Relaxed structures from a DFT study of a Ga dangling bond (backed by three N) near the interface of Si3N4 on the polar faces of GaN

They can include metastable forms and reference structures, such as a clean host or a free molecule. Learned potentials proposed many of the starting structures, and made any amorphous part.

A reaction's end (Ga75H21N146Si50), relaxed in r2SCAN:
292
Lattice="11.4786 0 0 -0.4415 11.4701 0 -0.2932 -0.2245 23.9293" pbc="T T T"
H 7.26 10.305 0.026
N 10.159 1.229 0.452
N 0.03 6.628 0.547
N 9.18 4.401 0.687
N 1.687 0.432 0.848
N 6.993 1.964 0.802
N 3.84 2.712 0.839
N 0.761 3.565 0.843
N 6.133 4.978 0.76
N 2.167 8.857 0.839
N 10.54 9.637 0.791
N 4.303 11.088 0.783
N 3.057 5.776 0.869
N 8.304 7.357 0.931
N 5.265 8.079 0.898
N 7.419 10.404 1.017
Ga 8.737 2.498 1.259
Ga 9.233 10.973 1.328
Ga 0.403 1.678 1.367
Ga 5.692 3.171 1.412
Ga 10.948 4.874 1.422
Ga 4.754 6.261 1.415
Ga 1.783 7.029 1.37
Ga 10.135 7.841 1.353
Ga 0.843 10.184 1.396
Ga 6.529 0.272 1.452
Ga 3.374 0.901 1.46
Ga 2.584 4.084 1.468
Ga 7.845 5.561 1.46
Ga 3.917 9.338 1.5
Ga 6.999 8.616 1.565
N 0.359 1.743 3.345
N 8.798 2.506 3.277
N 10.97 4.835 3.343
N 10.108 7.851 3.316
N 9.222 10.941 3.308
N 6.535 0.2 3.407
N 3.477 0.95 3.411
N 5.656 3.263 3.374
N 2.573 4.004 3.412
N 7.877 5.553 3.382
N 4.818 6.321 3.387
N 1.696 7.094 3.357
N 3.912 9.368 3.42
N 0.818 10.127 3.37
N 7.003 8.617 3.47
Ga 1.686 0.454 3.999
Ga 10.096 1.24 4.001
Ga 7.014 1.998 3.968
Ga 3.904 2.736 4.037
Ga 0.806 3.512 4.005
Ga 9.213 4.271 3.986
Ga 6.104 5.033 4.024
Ga 3.027 5.809 3.987
Ga -0.05 6.606 4.02
Ga 8.354 7.339 4.021
Ga 2.125 8.866 4.032
Ga 10.534 9.651 3.985
Ga 7.457 10.432 4.016
Ga 5.23 8.087 4.066
Ga 4.347 11.161 4.066
N 7.012 1.992 5.942
N 9.22 4.281 5.936
N 10.535 9.656 5.946
N 1.696 0.464 5.973
N 10.101 1.229 5.966
N 3.907 2.745 5.988
N 0.815 3.514 5.961
N 6.119 5.038 5.966
N 3.026 5.809 5.953
N -0.062 6.59 5.967
N 8.347 7.353 5.962
N 5.229 8.104 6.002
N 2.135 8.885 5.983
N 7.456 10.423 5.97
N 4.349 11.167 6.011
Ga 6.562 0.216 6.618
Ga 3.453 0.969 6.642
Ga 0.389 1.735 6.64
Ga 8.771 2.499 6.592
Ga 5.677 3.25 6.602
Ga 2.583 4.027 6.61
Ga 10.986 4.795 6.594
Ga 7.889 5.56 6.566
Ga 4.788 6.306 6.604
Ga 1.717 7.092 6.597
Ga 10.107 7.886 6.607
Ga 7.008 8.633 6.585
Ga 3.899 9.382 6.63
Ga 0.813 10.162 6.639
Ga 9.22 10.918 6.62
N 8.773 2.507 8.543
N 11.002 4.8 8.544
N 7.887 5.577 8.501
N 1.724 7.098 8.538
N 7.001 8.639 8.531
N 6.551 0.207 8.588
N 3.459 0.97 8.6
N 0.405 1.73 8.615
N 5.673 3.245 8.554
N 2.588 4.021 8.569
N 4.795 6.298 8.55
N 10.115 7.919 8.556
N 3.897 9.375 8.575
N 0.823 10.167 8.614
N 9.218 10.919 8.58
Ga 9.214 4.314 9.13
Ga -0.05 6.612 9.139
Ga 8.341 7.364 9.126
Ga 5.239 8.091 9.146
Ga 10.098 1.234 9.21
Ga 7.01 1.999 9.193
Ga 3.906 2.75 9.243
Ga 0.84 3.521 9.25
Ga 6.137 5.027 9.159
Ga 3.019 5.807 9.198
Ga 2.134 8.868 9.229
Ga 7.452 10.408 9.203
Ga 4.323 11.155 9.226
Ga 1.73 0.456 9.329
Ga 10.549 9.695 9.302
N 9.207 4.362 11.048
N 8.349 7.394 11.039
N 10.079 1.248 11.142
N 6.155 5 11.107
N 3.01 5.813 11.142
N -0.057 6.651 11.055
N 5.246 8.054 11.084
N 7.023 1.996 11.167
N 3.911 2.759 11.193
N 0.833 3.537 11.245
N 2.142 8.841 11.188
N 7.431 10.412 11.179
N 4.304 11.108 11.187
N 1.758 0.446 11.323
N 10.555 9.763 11.332
Ga 6.519 0.216 11.688
Ga 8.814 2.587 11.713
Ga 10.967 4.883 11.654
Ga 7.881 5.637 11.726
Ga 4.804 6.255 11.698
Ga 10.096 7.915 11.735
Ga 7.001 8.597 11.71
Ga 3.922 9.274 11.743
Ga 5.686 3.24 11.791
Ga 1.675 7.053 11.814
Ga 0.36 1.72 11.872
Ga 2.613 4.059 11.91
Ga 9.124 11.023 11.925
Ga 3.511 1.001 12.042
Ga 0.928 10.116 12.026
H 0.213 1.522 13.406
N 9.047 2.971 13.543
N 6.063 0.15 13.61
N 10.805 5.224 13.578
N 8.094 5.782 13.64
N 5.021 6.094 13.592
N 9.997 7.835 13.631
N 6.971 8.262 13.586
H 5.098 10.751 13.554
N 1.399 7.107 13.735
N 5.496 3.081 13.832
N 2.98 4.269 13.779
N 4.046 8.662 13.763
N 8.989 0.03 13.917
H 0.001 4.558 13.991
N 1.551 9.793 13.976
Si 9.174 4.586 14.083
Si 8.4 7.429 14.148
H 6.444 3.032 14.228
Si 5.502 7.589 14.197
Si 4.711 1.33 14.274
Si 4.591 4.63 14.324
Si -0.224 6.842 14.262
H 4.174 9.524 14.306
H 0.463 2.659 14.44
Si 2.357 8.306 14.492
H 9.236 10.954 14.475
Si 8.913 1.769 14.745
Si 7.373 -0.036 14.777
N 0.584 3.422 15.111
Si 2.198 3.902 15.23
Si 0.857 10.565 15.265
N 7.427 1.496 15.429
N 1.468 0.777 15.515
N 9.263 4.342 15.745
N 10.637 10.609 15.706
N 4.473 0.315 15.842
N 3.398 2.62 15.751
N 10.18 1.865 15.929
N 5.686 7.64 15.906
N 8.462 7.887 15.85
N 6.486 10.193 15.858
N -0.378 6.799 16.016
N 4.715 4.76 16.058
Si 10.674 3.477 16.167
N 2.791 8.02 16.174
Si -0.121 0.769 16.308
Si 2.931 1.107 16.328
H 9.072 5.106 16.378
N 1.978 5.237 16.381
Si 7.018 8.623 16.408
Si 4.549 3.26 16.931
Si 9.794 7.581 16.895
Si 4.365 7.897 16.907
N 1.276 10.008 16.907
Si 5.195 10.836 16.889
H 6.396 1.959 16.967
Si 0.523 5.754 17.147
Si 3.477 5.341 17.183
Si -0.376 10.167 17.32
N -0.364 4.21 17.618
Si 2.494 9.139 17.611
N 4.228 9.537 17.554
N 5.668 2.245 17.654
H 6.809 6.027 17.823
N 2.516 1.349 17.95
N -0.147 0.281 18.029
N 10.293 8.89 17.962
N 3.498 3.925 18.133
N 9.394 6.417 18.077
N 4.076 6.648 18.088
N 7.076 8.764 18.128
N 6.825 0.069 18.152
H 1.905 0.646 18.343
H 8.809 2.119 18.535
N 0.61 6.737 18.589
Si 7.923 5.973 18.782
Si 2.654 2.72 18.948
Si 7.357 10.341 18.872
Si 10.073 3.873 19.043
Si 5.915 1.236 19.118
N 9.65 2.19 19.108
N 8.358 4.408 19.322
N 2.097 8.831 19.347
Si 10.351 0.666 19.432
Si 10.564 6.499 19.362
N 8.962 10.655 19.514
Si 6.493 8.109 19.698
Si 10.096 9.279 19.66
Si 4.278 6.254 19.821
N 4.964 -0.081 19.946
Si 1.603 7.248 19.949
N 1.282 3.017 19.972
N 3.789 2.291 20.131
N 10.922 4.968 20.077
N 5.421 4.878 20.151
N 7.492 6.848 20.231
N 6.389 2.452 20.328
N 2.564 5.833 20.264
N 9.896 7.747 20.322
N 4.886 7.903 20.259
N 6.629 9.733 20.312
Si 7.119 4.008 20.418
N 2.131 0.303 20.52
Si 1.114 4.641 20.619
N -0.039 9.871 20.615
Si 1.708 10.048 20.593
Si 4.895 3.345 20.746
Si 3.767 0.727 20.796
Si 4.772 9.721 20.799
N 10.978 0.924 21.143
Si 1.122 1.584 21.064
H -0.396 10.687 21.128
Si 8.684 7.351 21.467
H 0.166 8.217 21.523
N 0.705 7.351 21.567
N 3.132 9.859 21.681
Si 7.253 10.075 21.912
N 8.358 0.266 22.159
N 7.363 4.273 22.161
N 0.767 4.819 22.327
N 8.196 8.726 22.317
N 4.525 3.617 22.408
N 9.539 6.011 22.367
N 5.524 10.13 22.402
H 7.56 0.798 22.528
N 4.075 0.925 22.473
Si 9.797 1.246 22.509
N 1.672 2.29 22.544
N 10.119 3.021 22.526
H 5.504 6.103 22.552
Si -0.17 6.227 22.654
Si 8.966 4.381 22.836
Si 5.791 4.705 22.937
Si 3.429 2.394 23.046
Si 4.048 10.814 22.96
Si 0.378 3.342 23.05
H 1.932 8.633 23.746
H 10.18 9.399 23.699
H 7.958 7.291 23.849
H 5.012 7.914 23.808

A reaction's end (Ga75H21N146Si50), relaxed in r2SCAN:
292
Lattice="11.4786 0 0 -0.4415 11.4701 0 -0.2932 -0.2245 23.9293" pbc="T T T"
H 7.268 10.309 0.025
N 10.164 1.229 0.449
N 0.038 6.628 0.543
N 9.184 4.402 0.685
N 1.691 0.436 0.838
N 6.997 1.968 0.792
N 3.841 2.715 0.835
N 0.766 3.565 0.836
N 6.135 4.98 0.759
N 2.172 8.86 0.832
N 10.546 9.638 0.786
N 4.305 11.095 0.781
N 3.062 5.779 0.857
N 8.31 7.358 0.929
N 5.271 8.082 0.893
N 7.426 10.408 1.016
Ga 8.741 2.499 1.26
Ga 9.241 10.975 1.329
Ga 0.409 1.68 1.367
Ga 5.696 3.172 1.411
Ga 10.954 4.874 1.422
Ga 4.756 6.265 1.414
Ga 1.791 7.032 1.367
Ga 10.141 7.843 1.352
Ga 0.849 10.188 1.392
Ga 6.534 0.277 1.45
Ga 3.375 0.905 1.462
Ga 2.588 4.09 1.466
Ga 7.849 5.563 1.46
Ga 3.922 9.342 1.496
Ga 7.005 8.618 1.561
N 0.366 1.75 3.341
N 8.805 2.511 3.272
N 10.976 4.839 3.34
N 10.117 7.856 3.311
N 9.232 10.947 3.304
N 6.542 0.206 3.401
N 3.482 0.958 3.407
N 5.663 3.269 3.368
N 2.579 4.011 3.407
N 7.883 5.557 3.379
N 4.823 6.325 3.382
N 1.702 7.099 3.351
N 3.918 9.374 3.413
N 0.826 10.134 3.363
N 7.012 8.622 3.463
Ga 1.692 0.46 3.999
Ga 10.103 1.248 4.001
Ga 7.02 2.006 3.967
Ga 3.91 2.745 4.034
Ga 0.814 3.517 4.006
Ga 9.22 4.275 3.987
Ga 6.11 5.038 4.024
Ga 3.033 5.815 3.989
Ga -0.042 6.61 4.02
Ga 8.362 7.344 4.016
Ga 2.131 8.872 4.027
Ga 10.544 9.656 3.983
Ga 7.466 10.438 4.01
Ga 5.238 8.093 4.058
Ga 4.353 11.168 4.061
N 7.02 2.004 5.934
N 9.228 4.287 5.936
N 10.549 9.662 5.941
N 1.702 0.473 5.967
N 10.11 1.241 5.963
N 3.916 2.759 5.981
N 0.824 3.523 5.962
N 6.126 5.047 5.964
N 3.032 5.819 5.951
N -0.053 6.595 5.964
N 8.359 7.359 5.953
N 5.238 8.113 5.988
N 2.141 8.892 5.974
N 7.469 10.431 5.959
N 4.355 11.177 6.001
Ga 6.573 0.226 6.604
Ga 3.459 0.985 6.633
Ga 0.398 1.744 6.642
Ga 8.774 2.506 6.596
Ga 5.685 3.258 6.605
Ga 2.592 4.037 6.613
Ga 10.993 4.802 6.597
Ga 7.899 5.569 6.564
Ga 4.795 6.318 6.601
Ga 1.724 7.102 6.6
Ga 10.118 7.893 6.605
Ga 7.017 8.638 6.572
Ga 3.907 9.389 6.616
Ga 0.827 10.172 6.64
Ga 9.234 10.927 6.611
N 8.772 2.512 8.549
N 11.007 4.808 8.548
N 7.9 5.588 8.496
N 4.799 6.319 8.543
N 1.73 7.111 8.54
N 7.014 8.643 8.511
N 6.565 0.215 8.562
N 3.465 0.996 8.582
N 0.417 1.742 8.617
N 5.683 3.258 8.555
N 2.597 4.035 8.57
N 10.128 7.926 8.553
N 3.906 9.383 8.551
N 0.844 10.182 8.615
N 9.242 10.93 8.565
Ga 9.217 4.319 9.13
Ga -0.04 6.62 9.145
Ga 8.352 7.377 9.124
Ga 5.25 8.114 9.14
Ga 10.109 1.246 9.203
Ga 7.002 1.997 9.212
Ga 6.142 5.048 9.15
Ga 3.027 5.821 9.2
Ga 2.155 8.88 9.236
Ga 7.469 10.414 9.169
Ga 4.33 11.17 9.181
Ga 1.752 0.473 9.338
Ga 3.918 2.767 9.255
Ga 0.85 3.534 9.251
Ga 10.57 9.702 9.288
N 8.366 7.406 11.039
N 10.092 1.263 11.141
N 9.204 4.357 11.053
N 6.156 5.045 11.081
N 3.016 5.827 11.143
N -0.048 6.655 11.066
N 5.266 8.095 11.075
N 7.479 10.403 11.12
N 4.298 11.124 11.104
N 6.996 1.971 11.187
N 3.924 2.789 11.209
N 0.839 3.553 11.247
N 2.17 8.854 11.194
N 1.796 0.473 11.343
N 10.588 9.765 11.32
Ga 6.511 0.131 11.689
Ga 8.783 2.576 11.696
Ga 10.964 4.886 11.652
Ga 7.878 5.651 11.705
Ga 4.812 6.303 11.682
Ga 10.109 7.924 11.738
Ga 7.019 8.619 11.706
Ga 5.699 3.291 11.824
Ga 1.689 7.072 11.82
Ga 3.959 9.328 11.765
Ga 0.383 1.733 11.867
Ga 2.62 4.074 11.912
Ga 9.156 11.014 11.856
Ga 3.623 1.012 12.042
Ga 0.962 10.136 12.016
H 0.186 1.562 13.403
N 5.683 11.06 13.47
N 8.933 2.949 13.55
N 10.768 5.205 13.587
N 8.067 5.792 13.626
N 4.928 6.242 13.582
N 9.997 7.831 13.639
N 6.999 8.32 13.606
N 1.397 7.114 13.749
N 5.587 3.438 13.76
N 2.941 4.29 13.812
N 4.027 8.73 13.765
N 9.031 -0.046 13.912
H -0.05 4.531 13.994
N 1.541 9.8 13.974
H 6.534 3.537 14.12
Si 9.117 4.572 14.075
H 4.201 9.679 14.122
Si 8.398 7.425 14.15
Si 5.479 7.7 14.192
Si 5.36 0.93 14.315
Si 4.578 4.762 14.297
Si -0.228 6.835 14.266
H 0.407 2.659 14.434
Si 2.375 8.329 14.487
H 9.342 10.947 14.452
Si 6.965 11.042 14.572
Si 8.73 1.671 14.655
H 3.777 2.529 14.849
N 7.106 1.266 15.059
N 0.506 3.381 15.158
Si 2.094 3.972 15.235
Si 0.854 10.571 15.256
N 1.467 0.786 15.498
N 9.155 4.33 15.746
N 10.638 10.606 15.7
N 3.348 2.658 15.777
N 4.562 0.286 15.878
N 10.008 1.808 15.892
N 5.683 7.634 15.908
N 8.465 7.835 15.868
N -0.397 6.773 16.021
N 6.607 10.138 15.963
N 4.672 4.808 16.053
Si 10.544 3.431 16.164
N 2.79 8.022 16.183
Si -0.179 0.781 16.268
Si 2.974 1.05 16.293
H 9.023 5.132 16.349
N 1.926 5.235 16.416
Si 7.036 8.55 16.464
Si 4.581 3.323 16.942
Si 9.802 7.573 16.907
Si 4.365 7.893 16.909
N 1.291 10.035 16.91
Si 5.26 10.8 16.923
H 6.362 1.932 16.956
Si 3.439 5.362 17.193
Si 0.46 5.726 17.163
Si -0.366 10.188 17.32
N 5.685 2.275 17.646
N 11.034 4.178 17.604
Si 2.504 9.142 17.607
N 4.251 9.521 17.574
H 6.803 6.033 17.842
N 2.561 1.338 17.912
N -0.166 0.312 18.005
N 10.311 8.897 17.957
N 3.491 3.925 18.12
N 9.392 6.423 18.098
N 4.059 6.652 18.101
N 6.851 0.083 18.168
N 7.091 8.726 18.174
H 1.92 0.647 18.282
N 0.591 6.716 18.596
H 8.721 2.113 18.659
Si 7.92 5.977 18.798
Si 2.665 2.701 18.93
Si 7.369 10.327 18.885
Si 5.913 1.239 19.132
N 9.618 2.182 19.134
Si 10.042 3.861 19.051
N 8.343 4.406 19.326
N 2.093 8.822 19.34
Si 10.345 0.666 19.431
Si 10.555 6.488 19.386
N 8.972 10.647 19.515
Si 6.497 8.097 19.737
Si 10.106 9.274 19.658
Si 4.272 6.254 19.829
N 4.971 -0.085 19.944
Si 1.598 7.239 19.941
N 1.293 3.005 19.952
N 3.809 2.279 20.105
N 5.415 4.874 20.147
N 10.915 4.946 20.076
N 6.392 2.455 20.33
N 2.558 5.823 20.256
N 7.492 6.83 20.262
N 9.893 7.75 20.332
N 4.886 7.895 20.28
N 6.631 9.731 20.325
Si 7.111 4.016 20.429
N 2.136 0.301 20.498
Si 1.113 4.628 20.61
N -0.033 9.871 20.609
Si 1.712 10.044 20.584
Si 4.892 3.343 20.747
Si 3.769 0.719 20.79
Si 4.775 9.719 20.806
N 10.983 0.919 21.139
Si 1.125 1.578 21.053
H -0.391 10.685 21.125
Si 8.688 7.35 21.483
H 0.171 8.212 21.521
N 0.706 7.343 21.56
N 3.133 9.865 21.675
Si 7.254 10.076 21.923
N 8.361 0.267 22.159
N 7.361 4.275 22.166
N 0.77 4.812 22.318
N 8.195 8.726 22.327
N 4.519 3.618 22.404
N 9.545 6.007 22.367
N 5.522 10.133 22.406
H 7.567 0.798 22.539
N 4.074 0.927 22.465
Si 9.801 1.244 22.511
N 1.673 2.288 22.531
N 10.119 3.018 22.522
H 5.497 6.1 22.546
Si -0.162 6.222 22.655
Si 8.967 4.378 22.838
Si 5.787 4.706 22.941
Si 3.427 2.393 23.046
Si 0.379 3.338 23.046
Si 4.048 10.819 22.962
H 1.937 8.636 23.74
H 10.184 9.403 23.695
H 7.962 7.293 23.849
H 5.016 7.916 23.803

A reaction's end (Ga75H21N146Si50), relaxed in r2SCAN:
292
Lattice="11.4786 0 0 -0.4415 11.4701 0 -0.2932 -0.2245 23.9293" pbc="T T T"
H 7.265 10.305 0.026
N 10.162 1.228 0.451
N 0.032 6.629 0.546
N 9.181 4.4 0.686
N 1.689 0.434 0.838
N 6.996 1.965 0.792
N 3.842 2.714 0.837
N 0.762 3.565 0.841
N 6.133 4.978 0.755
N 2.17 8.858 0.832
N 10.543 9.637 0.786
N 4.304 11.091 0.786
N 3.059 5.778 0.857
N 8.307 7.357 0.929
N 5.268 8.08 0.892
N 7.424 10.406 1.017
Ga 8.739 2.498 1.26
Ga 9.239 10.973 1.329
Ga 0.407 1.678 1.367
Ga 5.696 3.171 1.41
Ga 10.95 4.875 1.423
Ga 4.754 6.262 1.411
Ga 1.787 7.031 1.367
Ga 10.137 7.843 1.353
Ga 0.847 10.185 1.391
Ga 6.533 0.275 1.451
Ga 3.374 0.903 1.461
Ga 2.587 4.089 1.466
Ga 7.846 5.562 1.458
Ga 3.919 9.338 1.497
Ga 7.002 8.616 1.562
N 0.364 1.747 3.34
N 8.803 2.509 3.272
N 10.973 4.839 3.34
N 10.114 7.855 3.312
N 9.229 10.945 3.304
N 6.54 0.203 3.401
N 3.48 0.955 3.406
N 5.662 3.266 3.366
N 2.576 4.009 3.406
N 7.881 5.556 3.377
N 4.821 6.322 3.38
N 1.699 7.097 3.35
N 3.915 9.371 3.413
N 0.823 10.131 3.362
N 7.009 8.619 3.463
Ga 1.689 0.458 3.996
Ga 10.101 1.245 4
Ga 7.019 2.003 3.965
Ga 3.908 2.743 4.03
Ga 0.811 3.515 4.003
Ga 9.217 4.274 3.985
Ga 6.109 5.037 4.021
Ga 3.03 5.814 3.985
Ga -0.044 6.609 4.018
Ga 8.36 7.342 4.016
Ga 2.127 8.87 4.027
Ga 10.541 9.655 3.983
Ga 7.464 10.434 4.01
Ga 5.236 8.09 4.057
Ga 4.351 11.165 4.059
N 7.019 2 5.932
N 9.226 4.285 5.933
N 3.03 5.818 5.946
N 10.545 9.661 5.941
N 1.699 0.471 5.964
N 10.108 1.237 5.961
N 3.914 2.757 5.977
N 0.82 3.52 5.957
N 6.126 5.045 5.96
N -0.056 6.594 5.963
N 8.358 7.357 5.953
N 5.236 8.109 5.987
N 2.138 8.89 5.974
N 7.467 10.427 5.958
N 4.353 11.173 5.998
Ga 6.57 0.221 6.601
Ga 3.457 0.981 6.627
Ga 0.396 1.742 6.64
Ga 8.775 2.504 6.591
Ga 5.684 3.255 6.598
Ga 2.589 4.036 6.606
Ga 10.991 4.8 6.594
Ga 7.898 5.567 6.561
Ga 4.793 6.313 6.597
Ga 1.722 7.099 6.597
Ga 10.116 7.892 6.604
Ga 7.016 8.636 6.572
Ga 3.905 9.385 6.614
Ga 0.823 10.171 6.638
Ga 9.23 10.925 6.612
N 8.775 2.511 8.542
N 5.683 3.254 8.546
N 11.006 4.808 8.543
N 7.9 5.586 8.494
N 4.799 6.309 8.539
N 1.728 7.108 8.537
N 7.013 8.64 8.512
N 3.904 9.375 8.55
N 6.562 0.208 8.558
N 3.462 0.991 8.573
N 0.414 1.74 8.614
N 2.591 4.036 8.56
N 10.127 7.927 8.553
N 0.84 10.183 8.613
N 9.235 10.927 8.569
Ga 9.219 4.317 9.128
Ga 6.144 5.042 9.143
Ga -0.041 6.619 9.142
Ga 8.352 7.374 9.121
Ga 5.25 8.102 9.133
Ga 10.107 1.244 9.202
Ga 7.007 1.991 9.193
Ga 3.911 2.764 9.236
Ga 0.848 3.532 9.247
Ga 3.026 5.818 9.197
Ga 2.148 8.879 9.226
Ga 7.463 10.41 9.175
Ga 4.324 11.166 9.181
Ga 1.753 0.474 9.34
Ga 10.567 9.704 9.291
N 8.368 7.403 11.037
N 10.087 1.262 11.141
N 9.21 4.358 11.05
N 6.166 5.031 11.082
N 3.015 5.828 11.141
N -0.048 6.655 11.062
N 5.265 8.068 11.068
N 7.464 10.398 11.135
N 4.287 11.114 11.1
N 7.004 1.966 11.164
N 3.917 2.796 11.178
N 0.838 3.551 11.24
N 2.157 8.854 11.185
N 1.797 0.481 11.338
N 10.583 9.772 11.329
Ga 6.494 0.132 11.679
Ga 8.786 2.578 11.694
Ga 10.971 4.886 11.653
Ga 7.889 5.649 11.706
Ga 4.81 6.276 11.691
Ga 10.112 7.926 11.737
Ga 7.014 8.605 11.705
Ga 3.951 9.309 11.723
Ga 5.692 3.273 11.751
Ga 1.687 7.072 11.816
Ga 0.382 1.732 11.866
Ga 2.618 4.07 11.91
Ga 9.141 11.021 11.866
Ga 0.967 10.153 12.008
Ga 3.617 1.03 12.092
H 0.174 1.558 13.398
N 8.933 2.968 13.546
N 5.626 11.278 13.495
N 10.792 5.211 13.588
N 8.085 5.795 13.625
N 4.995 6.127 13.59
N 10.003 7.836 13.637
N 6.986 8.291 13.598
N 1.401 7.143 13.742
N 4.057 8.671 13.734
N 5.594 3.252 13.776
N 2.934 4.286 13.794
N 8.971 0.007 13.941
H -0.023 4.541 14.005
H 4.316 9.623 14.029
N 1.59 9.837 13.992
H 6.549 3.455 14.083
Si 9.143 4.585 14.075
Si 8.404 7.431 14.146
Si 5.37 1.298 14.2
Si 5.495 7.617 14.186
Si 4.554 4.662 14.318
Si -0.218 6.843 14.267
H 0.407 2.654 14.439
Si 2.391 8.34 14.481
H 9.262 10.975 14.48
Si 6.888 11.178 14.612
Si 8.732 1.725 14.686
N 7.1 1.38 15.139
N 0.521 3.381 15.155
Si 2.149 3.895 15.245
Si 0.836 10.574 15.265
H 3.736 10.949 15.293
N 1.412 0.792 15.502
N 9.183 4.339 15.744
N 10.617 10.592 15.704
N 3.324 2.688 15.817
N 4.493 0.271 15.866
N 10.005 1.825 15.911
N 5.686 7.636 15.905
N 8.468 7.857 15.861
N 6.565 10.169 15.943
N -0.389 6.782 16.02
N 4.694 4.783 16.066
Si 10.575 3.442 16.166
N 2.798 8.043 16.175
Si -0.214 0.77 16.278
Si 2.863 1.181 16.304
H 9.037 5.131 16.355
N 1.944 5.229 16.399
Si 7.032 8.574 16.44
Si 4.503 3.282 16.932
Si 9.803 7.575 16.903
Si 4.367 7.893 16.906
N 1.278 10.033 16.913
H 6.317 1.913 16.96
Si 5.297 10.797 16.996
Si 3.448 5.352 17.192
Si 0.489 5.728 17.153
Si -0.378 10.182 17.325
N 5.581 2.179 17.626
N 11.051 4.183 17.611
Si 2.494 9.145 17.612
N 4.246 9.531 17.566
H 6.803 6.037 17.834
N 2.501 1.349 17.945
N -0.193 0.301 18.007
N 10.304 8.893 17.967
N 9.39 6.423 18.09
N 4.059 6.658 18.095
N 6.861 0.089 18.195
N 3.5 3.956 18.178
N 7.078 8.749 18.158
H 1.932 0.626 18.358
N 0.599 6.72 18.593
H 8.728 2.119 18.663
Si 7.919 5.976 18.79
Si 2.652 2.721 18.947
Si 7.379 10.327 18.905
Si 5.881 1.24 19.141
N 9.622 2.186 19.144
Si 10.049 3.865 19.051
N 8.343 4.408 19.321
N 2.093 8.828 19.345
Si 10.342 0.667 19.442
Si 10.558 6.49 19.375
N 8.973 10.645 19.535
Si 6.492 8.099 19.726
Si 10.107 9.27 19.667
Si 4.267 6.252 19.823
N 4.96 -0.098 19.948
Si 1.596 7.243 19.946
N 1.29 3.014 19.98
N 3.809 2.267 20.106
N 10.914 4.954 20.079
N 5.419 4.882 20.155
N 7.492 6.837 20.25
N 6.386 2.462 20.314
N 2.558 5.834 20.271
N 9.894 7.744 20.331
N 4.882 7.898 20.273
N 6.63 9.726 20.33
Si 7.109 4.019 20.425
N 2.129 0.298 20.517
Si 1.109 4.637 20.621
N -0.036 9.868 20.62
Si 1.709 10.042 20.597
Si 4.885 3.348 20.739
Si 3.764 0.713 20.799
Si 4.77 9.709 20.814
N 10.981 0.917 21.147
Si 1.121 1.58 21.068
H -0.395 10.684 21.132
Si 8.686 7.347 21.48
H 0.164 8.213 21.527
N 0.702 7.347 21.566
N 3.13 9.859 21.685
Si 7.253 10.072 21.929
N 8.356 0.265 22.162
N 7.361 4.271 22.163
N 0.766 4.816 22.328
N 8.197 8.723 22.327
N 4.517 3.616 22.4
N 9.54 6.006 22.369
N 5.521 10.126 22.41
H 7.563 0.794 22.546
N 4.075 0.923 22.471
Si 9.797 1.243 22.516
N 1.673 2.287 22.544
N 10.119 3.018 22.525
H 5.499 6.1 22.547
Si -0.168 6.225 22.659
Si 8.965 4.376 22.839
Si 5.786 4.704 22.936
Si 3.427 2.392 23.048
Si 4.048 10.815 22.968
Si 0.377 3.339 23.052
H 1.935 8.633 23.739
H 10.181 9.401 23.694
H 7.96 7.291 23.848
H 5.014 7.914 23.802
